Relaxed structures from a DFT study of the recoil ejection of Br from the surface of initially bare Cu(111), then modified (added Br: 6.1 per nm²)

They can include metastable forms, forms that only their symmetry keeps from distorting, and reference structures, such as a clean host or a free molecule. Many lattices were held, and may come from another functional. Learned potentials proposed many of the starting structures, and made any amorphous part.

A slab (4 Br and 60 Cu atoms), relaxed in r2SCAN with the first 24 atoms held:
64
Lattice="8.7209 0 0 -4.3605 7.5525 0 0 0 24.2" pbc="T T F"
Cu 2.907 0 2
Cu 7.267 0 2
Cu 0.727 1.259 2
Cu 5.087 1.259 2
Cu -1.454 2.518 2
Cu 2.907 2.518 2
Cu 0.727 3.776 2
Cu 5.087 3.776 2
Cu -1.454 5.035 2
Cu 2.907 5.035 2
Cu -3.634 6.294 2
Cu 0.727 6.294 2
Cu 1.454 0 4.056
Cu 5.814 0 4.056
Cu -0.727 1.259 4.056
Cu 3.634 1.259 4.056
Cu 1.453 2.518 4.056
Cu 5.814 2.518 4.056
Cu -0.727 3.776 4.056
Cu 3.634 3.776 4.056
Cu -2.907 5.035 4.056
Cu 1.453 5.035 4.056
Cu -0.727 6.294 4.056
Cu 3.634 6.294 4.056
Cu 2.176 1.257 6.115
Cu 6.537 1.257 6.114
Cu -0.005 2.51 6.099
Cu 4.356 2.51 6.099
Cu 2.18 3.772 6.114
Cu 6.541 3.772 6.114
Cu -0.004 5.033 6.114
Cu 4.356 5.033 6.114
Cu -2.185 6.286 6.099
Cu 2.175 6.286 6.099
Cu 0 7.548 6.114
Cu 4.36 7.548 6.114
Cu 0.723 3.77 8.15
Cu 5.084 3.77 8.15
Cu -1.457 7.546 8.15
Cu 2.903 7.546 8.15
Cu 0.723 1.259 8.181
Cu 5.083 1.259 8.181
Cu -1.452 2.514 8.181
Cu 2.909 2.514 8.181
Cu -1.457 5.035 8.181
Cu 2.903 5.035 8.181
Cu -3.632 6.291 8.181
Cu 0.729 6.291 8.181
Cu -0.726 1.26 10.209
Cu 3.635 1.26 10.209
Cu 1.451 2.506 10.205
Cu 5.811 2.506 10.205
Cu -0.735 3.768 10.205
Cu 3.626 3.768 10.205
Cu -2.906 5.036 10.209
Cu 1.454 5.036 10.209
Cu -0.73 6.283 10.205
Cu 3.631 6.283 10.205
Cu -2.915 7.544 10.205
Cu 1.446 7.544 10.205
Br 0.726 3.775 12.239
Br 5.085 3.775 12.239
Br -1.455 7.551 12.239
Br 2.906 7.552 12.24
